Relaxed point defects in Y3CaGaZnSe8 (Pmn21)

Each is one defect in a periodic cell, named by the atoms that it adds and removes. Nearby atoms may have rearranged, and its site needn't be the most stable one. Unless it was free, the lattice is the bulk crystal's, which may come from another functional.

Zn in place of one Se atom (Ca4Ga4Se31Y12Zn5, charge -3, atomic moments summing to 0.6 μB), relaxed in r2SCAN+rVV10:
56
Lattice="-8.2446 0 6.5813 -8.2446 0 -6.5813 0 -14.1826 0" pbc="T T T"
Ca -8.235 -13.859 -6.543
Zn -8.242 -9.893 -5.799
Se -8.245 -4.658 -4.99
Y -10.101 -10.593 -3.496
Y -6.387 -10.599 -3.494
Y -8.241 -6.928 -3.456
Ga -8.232 -0.994 -3.49
Zn -8.248 -12.795 -3.222
Zn -12.344 -4.837 -2.66
Zn -4.144 -4.836 -2.665
Se -8.247 -9.28 -1.802
Se -14.32 -12.877 -1.682
Se -10.457 -12.914 -1.668
Se -6.023 -12.912 -1.657
Se -2.173 -12.87 -1.66
Se -12.292 -9.601 -1.72
Se -4.208 -9.596 -1.707
Se -14.32 -5.963 -1.655
Se -10.401 -6.001 -1.651
Se -6.084 -6.005 -1.652
Se -2.173 -5.956 -1.655
Se -12.394 -2.582 -1.649
Se -8.244 -2.605 -1.607
Se -4.099 -2.582 -1.649
Ga -12.386 -11.812 -0.656
Ga -4.106 -11.802 -0.652
Ca -8.246 -14.141 -0.126
Y -10.335 -3.63 -0.075
Y -6.157 -3.632 -0.075
Y -12.379 -7.306 -0.009
Y -4.111 -7.301 0.002
Y -14.463 -3.615 0.037
Y -2.025 -3.609 0.036
Zn -8.253 -9.384 0.603
Se -12.354 -4.865 1.503
Se -4.133 -4.857 1.507
Se -8.251 -11.665 1.559
Se -14.484 -8.2 1.59
Se -6.304 -8.213 1.649
Se -2.003 -8.193 1.588
Se -14.493 -1.263 1.567
Se -10.161 -1.327 1.642
Se -6.327 -1.326 1.638
Se -1.979 -1.258 1.568
Se -12.414 -11.823 1.746
Se -4.076 -11.828 1.742
Se -10.197 -8.21 1.654
Se -8.245 -4.626 1.707
Ga -8.243 -2.366 2.665
Y -10.281 -10.599 3.215
Y -6.224 -10.598 3.212
Ca -12.356 -0.215 3.236
Ca -4.125 -0.224 3.228
Y -8.249 -7.01 3.385
Se -8.249 -9.413 4.829
Se -8.243 -2.26 5.045

Ga in place of one Se atom (Ca4Ga5Se31Y12Zn4, charge +1), relaxed in r2SCAN+rVV10:
56
Lattice="-8.2446 0 6.5813 -8.2446 0 -6.5813 0 -14.1826 0" pbc="T T T"
Zn -8.288 -9.346 -5.917
Se -8.251 -11.628 -4.93
Se -10.247 -8.235 -4.873
Se -6.307 -8.222 -4.914
Se -8.311 -4.631 -4.922
Se -10.055 -1.29 -4.894
Ga -7.744 -2.131 -4.151
Y -10.292 -10.625 -3.316
Y -6.252 -10.572 -3.295
Y -8.251 -6.904 -3.258
Zn -12.352 -4.925 -2.686
Zn -4.131 -4.852 -2.652
Se -8.292 -9.343 -1.753
Se -6.065 -12.907 -1.663
Se -14.301 -6.045 -1.66
Se -4.145 -2.568 -1.702
Se -8.26 -2.348 -1.661
Se -14.243 -13.009 -1.561
Se -10.531 -12.942 -1.597
Se -2.252 -12.851 -1.649
Se -12.414 -9.566 -1.637
Se -4.156 -9.572 -1.594
Se -10.428 -5.976 -1.607
Se -6.092 -5.981 -1.613
Se -2.174 -5.944 -1.599
Se -12.478 -2.557 -1.623
Ga -4.18 -11.824 -0.633
Ga -12.366 -11.747 -0.615
Ca -8.252 -14.017 -0.062
Y -10.291 -3.575 -0.093
Y -6.21 -3.539 -0.105
Ca -0.164 -13.922 -0.044
Y -14.527 -3.822 -0.036
Y -2.126 -3.517 0.022
Y -12.359 -7.266 0.108
Y -4.134 -7.226 0.071
Ga -12.92 -0.621 0.18
Zn -8.218 -9.401 0.647
Se -12.374 -4.788 1.511
Se -4.184 -4.784 1.523
Se -8.291 -11.655 1.65
Se -6.351 -1.278 1.647
Se -4.16 -11.849 1.745
Se -10.195 -8.209 1.659
Se -6.297 -8.245 1.7
Se -8.256 -4.58 1.681
Se -10.177 -1.307 1.663
Se -12.398 -11.81 1.758
Ga -8.225 -2.344 2.684
Ca -4.065 -0.26 3.121
Y -6.262 -10.622 3.245
Y -10.296 -10.558 3.264
Y -8.295 -6.925 3.342
Ca -12.339 -0.191 3.309
Se -8.253 -9.355 4.835
Se -8.219 -2.307 5.082

Ga in place of one Se atom (Ca4Ga5Se31Y12Zn4, charge +3), loosely relaxed in r2SCAN+rVV10:
56
Lattice="-8.2446 0 6.5813 -8.2446 0 -6.5813 0 -14.1826 0" pbc="T T T"
Zn -8.248 -9.326 -5.939
Se -8.228 -11.608 -4.955
Se -10.094 -1.268 -4.971
Se -10.195 -8.204 -4.874
Se -6.292 -8.183 -4.92
Se -8.212 -4.594 -4.925
Ga -8.822 -2.699 -3.682
Y -10.273 -10.618 -3.35
Y -6.22 -10.575 -3.339
Y -8.226 -6.985 -3.187
Zn -12.279 -4.926 -2.701
Zn -4.17 -4.864 -2.633
Se -8.265 -9.397 -1.753
Se -10.51 -12.966 -1.675
Se -6.073 -12.903 -1.698
Se -14.231 -6.096 -1.724
Se -2.164 -5.967 -1.652
Se -4.18 -2.568 -1.699
Se -12.363 -2.535 -1.651
Se -14.206 -13.013 -1.562
Se -2.279 -12.821 -1.63
Se -12.372 -9.573 -1.64
Se -4.155 -9.556 -1.631
Se -6.09 -5.993 -1.569
Se -10.358 -5.905 -1.567
Se -8.248 -2.304 -1.503
Ga -12.28 -11.751 -0.628
Ga -4.226 -11.789 -0.645
Y -14.416 -3.864 -0.231
Y -2.09 -3.572 -0.187
Ca -0.163 -13.793 -0.119
Ca -8.274 -13.872 -0.041
Y -6.134 -3.631 0.004
Y -12.318 -7.299 0.106
Y -4.089 -7.272 0.074
Y -10.323 -3.591 0.104
Ga -13.253 -0.639 0.115
Zn -8.204 -9.393 0.641
Se -12.455 -4.794 1.529
Se -4.029 -4.78 1.507
Se -10.172 -8.21 1.646
Se -6.343 -1.245 1.562
Se -12.364 -11.865 1.73
Se -4.155 -11.824 1.726
Se -8.257 -11.623 1.686
Se -6.275 -8.217 1.667
Se -10.153 -1.242 1.693
Se -8.22 -4.535 1.78
Ga -8.189 -2.251 2.682
Ca -4.134 -0.21 3.098
Y -6.224 -10.557 3.228
Y -10.285 -10.55 3.264
Y -8.269 -6.958 3.307
Ca -12.296 -0.17 3.34
Se -8.234 -9.349 4.823
Se -8.127 -2.222 5.1

Ga in place of one Se atom (Ca4Ga5Se31Y12Zn4, charge +5), relaxed in r2SCAN+rVV10:
56
Lattice="-8.2446 0 6.5813 -8.2446 0 -6.5813 0 -14.1826 0" pbc="T T T"
Zn -8.254 -9.328 -5.911
Se -10.119 -1.237 -4.996
Se -8.24 -11.595 -4.919
Se -10.228 -8.165 -4.908
Se -6.319 -8.182 -4.891
Se -8.259 -4.566 -4.918
Ga -8.896 -2.684 -3.673
Y -10.304 -10.522 -3.422
Y -6.235 -10.546 -3.284
Y -8.237 -6.98 -3.209
Ca -4.133 -0.064 -3.161
Zn -12.217 -5.209 -2.791
Zn -4.192 -4.818 -2.688
Se -8.337 -9.397 -1.751
Se -12.361 -2.617 -1.779
Se -10.497 -13.016 -1.658
Se -14.241 -6.093 -1.733
Se -2.213 -5.918 -1.656
Se -4.2 -2.535 -1.73
Se -6.123 -12.862 -1.617
Se -12.408 -9.645 -1.608
Se -4.173 -9.551 -1.566
Se -6.099 -5.979 -1.645
Se -2.291 -12.824 -1.548
Se -10.361 -6.035 -1.537
Se -8.34 -2.255 -1.492
Se -13.879 -13.508 -1.034
Ga -4.244 -11.776 -0.596
Ga -12.289 -11.73 -0.488
Ga -11.847 -0.578 -0.485
Y -14.447 -3.874 -0.226
Y -2.166 -3.568 -0.155
Ca -0.133 -13.777 -0.069
Y -6.186 -3.641 -0.145
Ca -8.288 -13.809 0.037
Y -4.127 -7.235 0.038
Y -10.376 -3.693 0.021
Y -12.371 -7.349 0.147
Zn -8.345 -9.348 0.634
Se -10.583 -1.178 1.419
Se -12.49 -4.802 1.489
Se -4.135 -4.74 1.491
Se -6.414 -1.256 1.526
Se -6.408 -8.049 1.566
Se -8.243 -11.564 1.738
Se -10.246 -8.196 1.73
Se -8.266 -4.563 1.728
Se -4.208 -11.798 1.785
Se -12.312 -11.758 1.852
Ga -7.786 -2.554 2.846
Ca -4.201 -0.209 2.981
Y -6.214 -10.297 3.082
Y -10.26 -10.528 3.381
Y -8.346 -6.942 3.381
Se -8.165 -9.338 4.86
Se -8.2 -2.23 5.108

Ga in place of one Se atom (Ca4Ga5Se31Y12Zn4, charge -1), loosely relaxed in r2SCAN+rVV10:
56
Lattice="-8.2446 0 6.5813 -8.2446 0 -6.5813 0 -14.1826 0" pbc="T T T"
Zn -8.267 -9.347 -5.938
Se -8.256 -11.626 -4.969
Se -8.323 -4.713 -4.953
Se -10.226 -8.217 -4.907
Se -6.313 -8.217 -4.895
Se -9.966 -1.285 -4.846
Ga -7.65 -2.214 -4.046
Y -10.302 -10.588 -3.345
Y -6.25 -10.578 -3.321
Y -8.262 -6.879 -3.245
Zn -12.474 -4.89 -2.672
Zn -4.108 -4.78 -2.639
Se -8.283 -9.334 -1.761
Se -10.382 -12.885 -1.697
Se -6.082 -12.912 -1.686
Se -2.256 -12.903 -1.682
Se -12.449 -2.564 -1.653
Se -14.211 -13.031 -1.629
Se -12.4 -9.635 -1.568
Se -4.157 -9.583 -1.59
Se -14.378 -5.955 -1.556
Se -10.497 -5.973 -1.641
Se -6.07 -5.954 -1.623
Se -2.169 -5.919 -1.601
Se -4.129 -2.526 -1.646
Se -8.252 -2.375 -1.565
Ga -4.169 -11.86 -0.659
Ga -12.282 -11.913 -0.623
Ca -0.095 -13.992 -0.074
Y -10.308 -3.559 -0.092
Ca -8.248 -14.049 -0.032
Y -4.127 -7.215 0.041
Y -6.207 -3.533 -0.035
Y -12.39 -7.242 0.083
Y -14.509 -3.559 0.098
Y -2.066 -3.49 0.051
Ga -13.339 -0.717 0.196
Zn -8.209 -9.395 0.65
Se -12.365 -4.797 1.525
Se -4.157 -4.804 1.517
Se -10.266 -1.272 1.587
Se -4.154 -11.859 1.727
Se -8.269 -11.654 1.656
Se -6.271 -8.255 1.71
Se -10.183 -8.217 1.664
Se -8.268 -4.625 1.651
Se -6.325 -1.276 1.674
Se -12.391 -11.762 1.761
Ga -8.325 -2.316 2.651
Ca -4.004 -0.271 3.144
Ca -12.397 -0.208 3.189
Y -10.299 -10.577 3.26
Y -6.23 -10.644 3.276
Y -8.26 -6.894 3.34
Se -8.25 -9.356 4.815
Se -8.227 -2.319 5.055

Ga in place of one Se atom (Ca4Ga5Se31Y12Zn4, charge -3), loosely relaxed in r2SCAN+rVV10:
56
Lattice="-8.2446 0 6.5813 -8.2446 0 -6.5813 0 -14.1826 0" pbc="T T T"
Zn -8.328 -9.297 -5.967
Se -8.34 -11.561 -5.028
Se -10.267 -8.19 -4.893
Se -6.307 -8.247 -4.949
Se -8.252 -4.672 -4.949
Se -10.209 -1.294 -4.895
Ga -7.84 -2.028 -4.114
Y -6.253 -10.676 -3.415
Y -10.329 -10.596 -3.328
Y -8.236 -6.884 -3.298
Ca -12.355 -0.233 -3.293
Zn -12.357 -4.856 -2.686
Zn -4.074 -4.816 -2.659
Se -6.051 -12.973 -1.786
Se -8.242 -9.367 -1.81
Se -4.195 -9.565 -1.701
Se -6.059 -5.967 -1.651
Se -12.375 -2.624 -1.701
Se -4.077 -2.579 -1.673
Se -14.287 -12.903 -1.606
Se -10.424 -12.882 -1.638
Se -2.187 -12.794 -1.637
Se -12.402 -9.573 -1.612
Se -14.312 -5.983 -1.625
Se -10.406 -6.008 -1.634
Se -2.116 -5.953 -1.631
Se -8.222 -2.405 -1.558
Ga -12.359 -11.848 -0.664
Ga -4.218 -11.841 -0.635
Ca -8.201 -14.063 -0.079
Y -10.296 -3.555 -0.108
Y -6.16 -3.533 -0.071
Ca -0.115 -13.991 -0.011
Y -4.107 -7.232 -0.022
Y -2.011 -3.515 0.029
Y -12.369 -7.217 0.06
Y -14.411 -3.531 0.065
Zn -8.193 -9.4 0.603
Ga -14.191 -0.989 1.324
Se -12.302 -4.851 1.524
Se -4.118 -4.847 1.484
Se -8.254 -11.655 1.615
Se -6.247 -8.255 1.647
Se -10.147 -8.203 1.614
Se -8.221 -4.63 1.617
Se -10.155 -1.291 1.581
Se -6.282 -1.285 1.635
Se -12.32 -11.787 1.717
Se -4.17 -11.842 1.804
Ga -8.251 -2.35 2.641
Y -10.286 -10.56 3.231
Y -6.234 -10.639 3.277
Y -8.198 -6.896 3.299
Ca -12.208 -0.184 3.283
Se -8.255 -9.313 4.789
Se -8.161 -2.283 5.036

Ga in place of one Se atom (Ca4Ga5Se31Y12Zn4, charge +2, atomic moments summing to 0.5 μB), relaxed in r2SCAN+rVV10:
56
Lattice="-8.2446 0 6.5813 -8.2446 0 -6.5813 0 -14.1826 0" pbc="T T T"
Zn -8.284 -9.345 -5.916
Se -10.072 -1.27 -4.954
Se -8.251 -11.627 -4.931
Se -10.231 -8.222 -4.862
Se -6.311 -8.21 -4.908
Se -8.275 -4.621 -4.942
Ga -8.17 -2.364 -3.968
Y -10.292 -10.628 -3.322
Y -6.248 -10.578 -3.303
Y -8.242 -6.945 -3.211
Zn -12.308 -4.934 -2.704
Zn -4.145 -4.855 -2.646
Se -6.063 -12.914 -1.677
Se -8.289 -9.371 -1.745
Se -14.265 -6.066 -1.695
Se -12.424 -2.554 -1.652
Se -4.165 -2.559 -1.713
Se -14.227 -12.999 -1.572
Se -10.552 -12.968 -1.593
Se -2.256 -12.832 -1.64
Se -12.402 -9.555 -1.646
Se -4.163 -9.568 -1.601
Se -10.407 -5.97 -1.586
Se -6.091 -5.98 -1.596
Se -2.169 -5.957 -1.622
Se -8.272 -2.331 -1.579
Ga -4.198 -11.815 -0.635
Ga -12.356 -11.723 -0.614
Ca -0.142 -13.86 -0.091
Y -14.475 -3.839 -0.144
Y -6.174 -3.57 -0.059
Y -2.123 -3.546 -0.088
Ca -8.252 -13.953 -0.042
Y -10.322 -3.609 -0.016
Y -12.352 -7.285 0.122
Y -4.12 -7.246 0.077
Ga -12.921 -0.597 0.136
Zn -8.214 -9.396 0.651
Se -12.423 -4.786 1.519
Se -4.117 -4.777 1.511
Se -6.346 -1.265 1.622
Se -4.16 -11.841 1.74
Se -8.289 -11.641 1.668
Se -10.185 -8.205 1.657
Se -6.288 -8.235 1.689
Se -8.239 -4.564 1.715
Se -10.167 -1.294 1.663
Se -12.389 -11.81 1.753
Ga -8.21 -2.314 2.683
Ca -4.097 -0.236 3.114
Y -6.255 -10.602 3.241
Y -10.295 -10.545 3.272
Y -8.281 -6.944 3.328
Ca -12.303 -0.167 3.316
Se -8.247 -9.352 4.839
Se -8.185 -2.274 5.085

Ga in place of one Se atom (Ca4Ga5Se31Y12Zn4, charge +4, atomic moments summing to 0.7 μB), loosely relaxed in r2SCAN+rVV10:
56
Lattice="-8.2446 0 6.5813 -8.2446 0 -6.5813 0 -14.1826 0" pbc="T T T"
Zn -8.269 -9.368 -5.918
Se -10.085 -1.245 -4.996
Se -8.267 -11.638 -4.906
Se -10.209 -8.195 -4.883
Se -6.313 -8.216 -4.909
Se -8.254 -4.599 -4.929
Ga -8.873 -2.707 -3.684
Y -10.311 -10.553 -3.391
Y -6.251 -10.582 -3.3
Y -8.228 -6.993 -3.188
Ca -4.019 -0.148 -3.184
Zn -12.259 -5.04 -2.738
Zn -4.177 -4.874 -2.633
Se -6.048 -12.909 -1.676
Se -12.391 -9.502 -1.674
Se -8.315 -9.416 -1.739
Se -14.239 -6.079 -1.722
Se -4.225 -2.572 -1.713
Se -10.566 -13.014 -1.559
Se -2.253 -12.798 -1.596
Se -4.181 -9.552 -1.609
Se -10.371 -5.952 -1.555
Se -6.104 -6.015 -1.579
Se -2.186 -5.975 -1.643
Se -12.386 -2.511 -1.64
Se -14.12 -13.048 -1.5
Se -8.317 -2.303 -1.501
Ga -4.208 -11.776 -0.624
Ga -12.373 -11.6 -0.587
Y -14.469 -3.845 -0.245
Y -2.137 -3.571 -0.19
Ga -12.099 -0.363 -0.224
Ca -8.207 -13.866 -0.023
Y -6.185 -3.653 -0.043
Y -4.127 -7.272 0.082
Y -10.361 -3.656 0.084
Y -12.353 -7.285 0.159
Zn -8.205 -9.396 0.658
Se -12.514 -4.768 1.531
Se -4.083 -4.764 1.502
Se -6.381 -1.287 1.556
Se -10.222 -1.24 1.636
Se -4.171 -11.824 1.749
Se -8.297 -11.631 1.702
Se -10.182 -8.212 1.65
Se -6.282 -8.243 1.7
Se -12.377 -11.844 1.754
Se -8.265 -4.57 1.757
Ga -8.196 -2.321 2.673
Ca -4.172 -0.233 3.004
Y -6.259 -10.601 3.253
Y -10.3 -10.526 3.294
Y -8.283 -6.979 3.331
Se -8.238 -9.362 4.851
Se -8.2 -2.23 5.063
Ca -8.338 -13.788 6.444

Ga in place of one Se atom (Ca4Ga5Se31Y12Zn4, charge -2, atomic moments summing to 0.4 μB), loosely relaxed in r2SCAN+rVV10:
56
Lattice="-8.2446 0 6.5813 -8.2446 0 -6.5813 0 -14.1826 0" pbc="T T T"
Zn -8.254 -9.349 -5.955
Se -8.263 -11.616 -4.974
Se -8.283 -4.671 -4.953
Se -10.221 -8.232 -4.924
Se -6.28 -8.239 -4.929
Se -10.183 -1.28 -4.921
Ga -7.891 -2.139 -4.131
Y -6.224 -10.629 -3.359
Y -10.281 -10.605 -3.339
Y -8.239 -6.884 -3.291
Zn -12.367 -4.832 -2.679
Zn -4.097 -4.838 -2.678
Se -8.242 -9.353 -1.797
Se -14.285 -12.885 -1.653
Se -10.447 -12.89 -1.654
Se -6.003 -12.904 -1.667
Se -10.418 -6.003 -1.653
Se -12.392 -2.601 -1.688
Se -4.105 -2.592 -1.7
Se -2.156 -12.761 -1.608
Se -12.375 -9.599 -1.627
Se -4.154 -9.554 -1.645
Se -14.327 -5.981 -1.642
Se -6.068 -5.983 -1.647
Se -2.14 -5.953 -1.63
Se -8.244 -2.389 -1.574
Ga -12.368 -11.86 -0.647
Ga -4.141 -11.796 -0.636
Ca -8.227 -14.057 -0.076
Y -10.315 -3.558 -0.112
Y -6.18 -3.536 -0.088
Ca -0.065 -14.021 -0.039
Y -12.381 -7.222 0.016
Y -4.109 -7.2 0.023
Y -14.431 -3.557 0.039
Y -2.044 -3.509 0.004
Zn -8.23 -9.39 0.614
Ga -14.187 -1.032 1.368
Se -12.323 -4.863 1.504
Se -4.13 -4.819 1.494
Se -8.263 -11.649 1.622
Se -10.173 -8.191 1.623
Se -6.274 -8.245 1.64
Se -8.238 -4.623 1.609
Se -10.169 -1.288 1.592
Se -6.307 -1.284 1.62
Se -12.332 -11.789 1.734
Se -4.143 -11.84 1.746
Ga -8.259 -2.351 2.629
Y -10.275 -10.534 3.22
Ca -4.115 -0.257 3.25
Y -6.239 -10.613 3.252
Y -8.224 -6.88 3.301
Ca -12.189 -0.167 3.332
Se -8.243 -9.31 4.796
Se -8.187 -2.31 5.019

Ga in place of one Zn atom (Ca4Ga5Se32Y12Zn3, charge +1), loosely relaxed in r2SCAN+rVV10:
56
Lattice="-8.2446 0 6.5813 -8.2446 0 -6.5813 0 -14.1826 0" pbc="T T T"
Ga -8.246 -9.351 -5.969
Se -8.248 -11.567 -5.004
Se -6.341 -8.233 -4.952
Se -10.149 -8.229 -4.95
Se -8.244 -4.59 -4.908
Se -10.154 -1.275 -4.948
Se -6.337 -1.273 -4.948
Ga -8.246 -2.323 -3.939
Y -10.286 -10.616 -3.272
Y -6.206 -10.618 -3.273
Y -8.243 -6.867 -3.194
Zn -12.391 -4.812 -2.663
Zn -4.1 -4.815 -2.663
Se -8.245 -9.33 -1.774
Se -14.29 -12.893 -1.666
Se -2.202 -12.892 -1.667
Se -12.38 -2.565 -1.667
Se -4.112 -2.567 -1.668
Se -10.456 -12.906 -1.645
Se -6.035 -12.907 -1.643
Se -12.385 -9.594 -1.625
Se -4.106 -9.593 -1.626
Se -14.322 -5.981 -1.61
Se -10.426 -5.968 -1.643
Se -6.065 -5.971 -1.639
Se -2.167 -5.979 -1.613
Se -8.245 -2.339 -1.564
Ga -12.382 -11.862 -0.65
Ga -4.11 -11.861 -0.651
Ca -8.247 -13.979 -0.032
Y -12.335 -7.248 0.028
Y -4.151 -7.248 0.028
Y -14.396 -3.576 -0.035
Y -10.346 -3.561 -0.05
Y -6.144 -3.561 -0.048
Y -2.093 -3.577 -0.037
Zn -8.245 -9.343 0.635
Se -12.365 -4.851 1.515
Se -4.123 -4.851 1.515
Se -8.248 -11.608 1.614
Se -8.245 -4.585 1.646
Se -10.161 -1.287 1.639
Se -6.331 -1.285 1.639
Se -12.401 -11.843 1.727
Se -4.09 -11.842 1.727
Se -10.195 -8.207 1.682
Se -6.292 -8.213 1.681
Ga -8.245 -2.33 2.642
Y -10.295 -10.627 3.209
Y -6.197 -10.63 3.209
Ca -12.368 -0.23 3.242
Ca -4.124 -0.23 3.242
Y -8.241 -6.865 3.329
Se -8.245 -9.346 4.818
Se -8.245 -2.359 5.016
Ca -8.247 -13.995 6.508

Ga in place of one Zn atom (Ca4Ga5Se32Y12Zn3, charge -1), loosely relaxed in r2SCAN+rVV10:
56
Lattice="-8.2446 0 6.5813 -8.2446 0 -6.5813 0 -14.1826 0" pbc="T T T"
Ca -8.246 -13.908 -6.568
Ga -8.243 -9.36 -6.035
Se -8.247 -4.605 -4.919
Se -10.167 -1.293 -4.942
Se -6.325 -1.294 -4.943
Se -8.243 -11.68 -4.754
Se -10.275 -8.177 -4.731
Se -6.213 -8.181 -4.73
Ga -8.246 -2.344 -3.955
Y -10.277 -10.593 -3.233
Y -6.21 -10.595 -3.229
Y -8.243 -6.922 -3.176
Zn -12.374 -4.838 -2.654
Zn -4.116 -4.837 -2.656
Se -8.245 -9.326 -1.721
Se -2.127 -5.954 -1.652
Se -12.382 -2.562 -1.674
Se -4.114 -2.562 -1.676
Se -10.533 -12.91 -1.603
Se -5.959 -12.91 -1.6
Se -12.449 -9.609 -1.612
Se -4.04 -9.606 -1.611
Se -14.362 -5.962 -1.649
Se -10.44 -5.958 -1.581
Se -6.048 -5.966 -1.58
Se -8.246 -2.375 -1.579
Ga -12.481 -11.867 -0.643
Ga -4.013 -11.864 -0.643
Ca -8.248 -13.99 -0.12
Y -14.41 -3.582 -0.059
Y -2.083 -3.578 -0.06
Y -10.36 -3.576 -0.042
Y -6.132 -3.578 -0.043
Y -12.458 -7.272 0.054
Y -4.027 -7.268 0.055
Zn -8.239 -9.356 0.669
Se -8.245 -11.668 1.514
Se -12.39 -4.82 1.516
Se -4.101 -4.817 1.517
Se -10.24 -8.185 1.577
Se -6.242 -8.189 1.585
Se -10.154 -1.271 1.624
Se -6.338 -1.271 1.622
Se -12.428 -11.847 1.736
Se -4.063 -11.846 1.737
Se -8.246 -4.558 1.657
Ga -8.246 -2.308 2.646
Y -10.257 -10.596 3.116
Y -6.235 -10.597 3.117
Y -8.245 -6.976 3.21
Ca -12.35 -0.2 3.249
Ca -4.144 -0.202 3.249
Se -8.247 -9.362 4.517
Se -10.375 -12.893 4.868
Se -6.119 -12.895 4.867
Se -8.245 -2.294 5.026

Y in place of one Ca atom (Ca7Ga8Se64Y25Zn8, charge +1), relaxed in r2SCAN+rVV10:
112
Lattice="8.2446 0 13.1627 -8.2446 0 13.1627 8.2446 -14.1826 0" pbc="T T T"
Ga 0 -2.281 2.631
Y 6.225 -10.591 3.235
Zn 4.122 -4.826 3.929
Se 8.245 -9.345 4.806
Se 4.12 -2.56 4.918
Se 6.077 -12.914 4.959
Se 10.412 -12.913 4.96
Se 4.142 -9.606 4.976
Se 2.161 -5.961 4.97
Se 6.071 -5.972 4.97
Se 0 -2.257 5.034
Ga 4.128 -11.851 5.961
Y 8.244 -13.938 6.544
Y 2.103 -3.579 6.529
Y 6.147 -3.575 6.543
Y 4.123 -7.26 6.642
Zn 8.245 -9.351 7.208
Se 4.11 -4.824 8.104
Se 8.244 -11.645 8.196
Se -1.878 -1.213 8.18
Se 1.878 -1.213 8.18
Se 4.129 -11.843 8.328
Se 1.953 -8.199 8.26
Se 6.295 -8.227 8.258
Se 0 -4.555 8.257
Ga 0 -2.317 9.237
Y 2.023 -10.593 9.831
Ca -4.141 -0.214 9.838
Ca 4.14 -0.214 9.839
Y 6.208 -10.604 9.856
Y 10.281 -10.605 9.856
Y 0.001 -6.909 9.932
Y 8.245 -6.917 9.927
Zn 4.123 -4.831 10.517
Se 8.245 -9.351 11.391
Se 0 -9.337 11.393
Se 2.208 -12.889 11.509
Se 6.03 -12.906 11.514
Se 10.459 -12.906 11.515
Se 14.281 -12.889 11.508
Se -4.122 -2.564 11.493
Se 4.119 -2.564 11.493
Se 4.123 -9.591 11.552
Se 12.367 -9.592 11.552
Se -2.168 -5.969 11.551
Se 2.168 -5.97 11.552
Se 6.078 -5.971 11.55
Se 10.411 -5.972 11.551
Se -0.001 -2.321 11.601
Se 8.244 -2.343 11.605
Ga 4.12 -11.853 12.524
Ga 12.369 -11.854 12.524
Ca 0 -13.959 13.104
Ca 8.244 -13.951 13.13
Y -2.101 -3.574 13.121
Y 2.099 -3.575 13.121
Y 6.146 -3.573 13.121
Y 4.124 -7.256 13.22
Y 12.367 -7.256 13.22
Zn 0 -9.352 13.802
Zn 8.244 -9.353 13.807
Se -4.123 -4.831 14.682
Se 4.123 -4.831 14.682
Se -0.001 -11.618 14.787
Se 8.244 -11.612 14.805
Se -1.952 -8.207 14.845
Se 1.952 -8.208 14.844
Se 6.289 -8.208 14.843
Se 10.2 -8.209 14.842
Se -0.001 -4.581 14.829
Se -6.327 -1.262 14.79
Se -1.913 -1.281 14.799
Se 1.911 -1.281 14.799
Se 6.327 -1.262 14.79
Se 4.12 -11.842 14.904
Se 12.368 -11.842 14.904
Se 8.244 -4.553 14.866
Ga -0.001 -2.325 15.811
Y 2.019 -10.592 16.397
Y 6.216 -10.598 16.423
Y 10.272 -10.598 16.423
Ca -4.121 -0.224 16.406
Ca 4.12 -0.225 16.406
Y 0.001 -6.903 16.513
Y 8.245 -6.916 16.498
Zn 4.121 -4.826 17.091
Se 8.245 -9.336 17.978
Se 6.007 -12.901 18.101
Se 10.482 -12.901 18.101
Se 4.103 -9.606 18.139
Se 2.173 -5.972 18.133
Se 6.084 -5.96 18.133
Se 4.123 -2.56 18.081
Se -0.001 -2.337 18.187
Ga 4.116 -11.85 19.124
Ca 8.244 -13.956 19.699
Y 2.096 -3.575 19.705
Y 6.141 -3.578 19.691
Y 4.122 -7.26 19.804
Zn 8.244 -9.345 20.388
Se 4.135 -4.823 21.267
Se 8.244 -11.608 21.371
Se 1.95 -8.229 21.42
Se 6.292 -8.197 21.424
Se 0 -4.588 21.415
Se -1.91 -1.279 21.38
Se 1.909 -1.278 21.379
Se 4.114 -11.843 21.491
Ga 0 -2.327 22.391
Y 6.221 -10.592 22.994
Zn 4.122 -4.831 23.679
Y 2.096 -3.574 26.284
